Relaxed surfaces of YTcSi2 (Cmcm)

Miller indices refer to the conventional cell with roughly a = 4.1 Å, b = 17.1 Å, c = 4.1 Å. A slab's termination, or an adsorbate's site, needn't be the most stable one. Unless it was free, the lattice is the bulk crystal's, which may come from another functional.

A (010) slab (16 Si, 8 Tc and 8 Y atoms, net moment 1.6 μB), relaxed in r2SCAN with the first 16 atoms held:
32
Lattice="4.1311 0 0 0 8.2735 0 0 0 32.1177" pbc="T T F"
Si 2.066 3.103 12.343
Si 2.066 7.239 12.343
Tc 2.066 1.034 13.54
Tc 2.066 5.171 13.54
Tc 0 3.103 13.581
Tc 0 7.239 13.581
Si 0 1.034 14.778
Si 0 5.171 14.778
Y 2.066 3.103 16.059
Y 2.066 7.239 16.059
Si 0 1.034 17.205
Si 0 5.171 17.205
Si 0 3.103 18.325
Si 0 7.239 18.325
Y 2.066 1.034 19.471
Y 2.066 5.171 19.471
Y 0 3.103 7.993
Si 2.066 1.113 8.646
Si 2.066 5.092 8.646
Si 2.066 7.239 9.869
Si 2.066 3.103 9.989
Y 0 0.961 11.017
Y 0 5.244 11.017
Si 0 3.103 20.701
Si 0 7.239 20.768
Tc 0 1.096 21.962
Tc 2.066 3.103 21.977
Tc 0 5.109 21.962
Tc 2.066 7.239 21.97
Si 2.066 1.049 23.219
Si 2.066 5.156 23.219
Y 0 7.239 23.983

A (010) slab (8 Si, 4 Tc and 4 Y atoms, net moment 0.9 μB), relaxed in r2SCAN with the first 7 atoms held:
16
Lattice="4.1367 0 0 0 4.1311 0 0 0 30.9717" pbc="T T F"
Tc 3.103 0 12.394
Tc 1.034 2.066 12.435
Si 3.103 2.066 13.632
Y 1.034 0 14.913
Si 3.103 2.066 16.059
Si 1.034 2.066 17.179
Y 3.103 0 18.325
Si 3.103 0 7.484
Si 1.034 0 8.719
Y 3.103 2.066 9.905
Si 1.034 0 11.142
Si 1.034 2.066 19.615
Tc 3.103 2.066 20.831
Tc 1.034 0 20.855
Si 3.103 0 22.187
Y 1.034 2.066 22.962

A (131) slab (16 Si, 8 Tc and 8 Y atoms, net moment 1 μB), relaxed in r2SCAN:
32
Lattice="5.8463 0 0 1.4675 9.4834 0 0 0 24.5421" pbc="T T F"
Si 5.083 4.261 7.832
Si 6.65 8.07 7.976
Y 2.132 5.482 8.419
Tc 0.862 2.573 8.533
Tc 3.441 2.625 8.492
Si 5.01 6.529 8.577
Y 3.592 9.129 8.639
Si 5.019 0.762 8.944
Si 2.216 3.192 10.434
Si 3.739 6.93 10.622
Tc 0.695 1.387 10.839
Tc 3.651 1.34 10.901
Y 5.103 4.257 10.879
Y 6.562 7.986 11.117
Si 2.165 5.346 11.338
Si 3.624 9.139 11.755
Si 5.134 1.719 12.787
Si 6.592 5.512 13.204
Y 2.196 2.872 13.425
Tc 3.639 0.034 13.641
Y 3.654 6.6 13.663
Tc 2.216 9.47 13.703
Si 5.019 3.927 13.92
Si 6.542 7.666 14.108
Si 2.271 0.612 15.598
Y 5.166 1.728 15.903
Si 3.747 4.329 15.965
Tc 5.317 8.233 16.05
Tc 2.049 8.285 16.009
Y 6.626 5.375 16.123
Si 2.107 2.787 16.566
Si 3.674 6.596 16.71

A (150) slab (16 Si, 8 Tc and 8 Y atoms, net moment 4.8 μB), relaxed in r2SCAN:
32
Lattice="4.1367 0 0 0 13.3181 0 0 0 24.3977" pbc="T T F"
Si 1.034 5.42 7.85
Si 3.103 0.13 7.857
Tc 3.103 10.983 7.99
Y 1.034 2.254 8.407
Y 3.103 7.574 8.462
Si 1.034 9.807 8.524
Si 3.103 4.506 8.649
Tc 1.034 12.292 8.768
Tc 3.103 0.57 10.232
Si 1.034 8.406 10.517
Si 3.103 3.017 10.607
Y 3.103 10.696 10.829
Y 1.034 5.365 11.011
Si 1.034 13.078 11.094
Si 3.103 7.657 11.384
Tc 1.034 2.171 11.482
Tc 3.103 3.732 12.915
Si 1.034 11.564 13.013
Si 3.103 6.144 13.304
Y 3.103 0.539 13.387
Y 1.034 8.525 13.569
Si 1.034 2.886 13.791
Si 3.103 10.816 13.88
Tc 1.034 5.333 14.166
Tc 3.103 6.929 15.629
Si 1.034 1.398 15.749
Si 3.103 9.415 15.874
Y 1.034 11.647 15.936
Y 3.103 3.65 15.99
Tc 1.034 8.239 16.407
Si 3.103 0.483 16.548
Si 1.034 5.774 16.54

A (061) slab (20 Si, 10 Tc and 10 Y atoms, net moment 5.5 μB), relaxed in r2SCAN:
40
Lattice="4.1311 0 0 2.0656 14.9908 0 0 0 25.7756" pbc="T T F"
Si 4.131 3.176 7.691
Y 2.066 0.947 8.03
Tc 4.131 5.62 8.007
Si 2.066 13.714 8.109
Si 2.066 11.324 8.273
Si 2.066 6.864 8.58
Tc 2.066 4.346 8.7
Y 4.131 9.102 8.748
Tc 4.131 2.541 10.027
Si 4.131 0.058 10.121
Y 4.131 12.737 10.162
Si 2.066 10.484 10.487
Si 2.066 8.131 10.671
Si 2.066 3.458 10.949
Y 4.131 5.834 10.867
Tc 2.066 1.043 11.076
Tc 2.066 14.257 12.378
Si 2.066 11.837 12.459
Y 4.131 9.455 12.588
Si 2.066 7.187 12.845
Si 2.066 4.831 12.931
Y 4.131 2.563 13.187
Si 2.066 0.181 13.317
Tc 4.131 12.751 13.397
Tc 2.066 10.975 14.699
Si 2.066 8.56 14.826
Y 4.131 6.184 14.909
Si 2.066 3.887 15.104
Si 2.066 1.534 15.288
Y 2.066 14.272 15.614
Tc 4.131 9.476 15.748
Si 4.131 11.96 15.655
Y 4.131 2.916 17.028
Tc 2.066 7.672 17.076
Si 2.066 5.154 17.195
Si 2.066 0.694 17.502
Y 2.066 11.071 17.746
Si 4.131 13.295 17.666
Tc 4.131 6.398 17.769
Si 4.131 8.842 18.084

A (170) slab (20 Si, 10 Tc and 10 Y atoms, net moment 2.3 μB), relaxed in r2SCAN with the first 15 atoms held:
40
Lattice="4.1367 0 0 0 16.7263 0 0 0 25.732" pbc="T T F"
Si 1.034 3.196 11.804
Si 1.034 7.988 11.783
Tc 1.034 10.395 11.751
Y 3.103 5.558 11.851
Y 1.034 0.271 12.725
Si 3.103 2.633 12.772
Tc 3.103 12.161 12.825
Si 3.103 14.568 12.793
Tc 1.034 13.967 13.828
Si 1.034 6.768 13.881
Y 3.103 9.129 13.928
Si 1.034 11.559 13.859
Y 1.034 3.843 14.801
Si 3.103 6.204 14.849
Si 3.103 1.413 14.87
Si 1.034 13.084 7.642
Si 3.103 7.818 8.496
Si 3.103 12.235 8.548
Y 1.034 9.97 8.696
Tc 3.103 5.421 8.991
Tc 1.034 6.831 9.593
Si 1.034 16.487 9.596
Si 1.034 4.327 9.666
Y 3.103 2.078 9.901
Si 3.103 11.059 10.691
Y 1.034 13.512 10.665
Si 3.103 15.824 10.663
Tc 3.103 8.605 10.786
Tc 3.103 15.675 14.915
Tc 1.034 0.72 15.887
Y 3.103 12.648 15.905
Si 1.034 10.398 16.049
Si 1.034 14.944 16.091
Y 1.034 7.363 16.744
Tc 3.103 2.679 16.937
Si 3.103 5.094 16.962
Si 3.103 9.625 17.002
Y 3.103 16.503 17.675
Si 1.034 2.024 17.944
Tc 1.034 4.406 17.877

A (010) slab (24 Si, 12 Tc and 12 Y atoms, net moment 3.4 μB), relaxed in r2SCAN:
48
Lattice="4.1311 0 0 0 12.4102 0 0 0 33.2382" pbc="T T F"
Si 0 1.034 7.662
Si 0 3.053 8.8
Si 0 11.426 8.8
Y 2.066 1.034 9.925
Y 2.066 4.901 10.001
Y 2.066 9.578 10.001
Si 0 7.239 11.032
Si 0 3.029 11.215
Si 0 11.45 11.215
Tc 0 5.177 12.332
Tc 2.066 7.239 12.292
Tc 0 9.302 12.332
Tc 0 1.034 12.525
Tc 2.066 3.069 12.5
Tc 2.066 11.409 12.5
Si 2.066 5.199 13.575
Si 2.066 9.28 13.575
Si 2.066 1.034 13.758
Y 0 3.118 14.934
Y 0 7.239 14.85
Y 0 11.36 14.934
Si 2.066 5.165 16.015
Si 2.066 9.313 16.015
Si 2.066 1.034 16.137
Si 2.066 7.239 17.101
Si 2.066 3.108 17.223
Si 2.066 11.37 17.223
Y 0 5.155 18.304
Y 0 9.324 18.304
Y 0 1.034 18.388
Si 2.066 7.239 19.48
Si 2.066 3.075 19.663
Si 2.066 11.404 19.663
Tc 2.066 5.204 20.738
Tc 0 7.239 20.713
Tc 2.066 9.275 20.738
Tc 2.066 1.034 20.946
Tc 0 3.096 20.906
Tc 0 11.382 20.906
Si 0 5.244 22.023
Si 0 9.234 22.023
Si 0 1.034 22.206
Y 2.066 3.372 23.237
Y 2.066 11.106 23.237
Y 2.066 7.239 23.314
Si 0 5.221 24.439
Si 0 9.258 24.439
Si 0 7.239 25.576
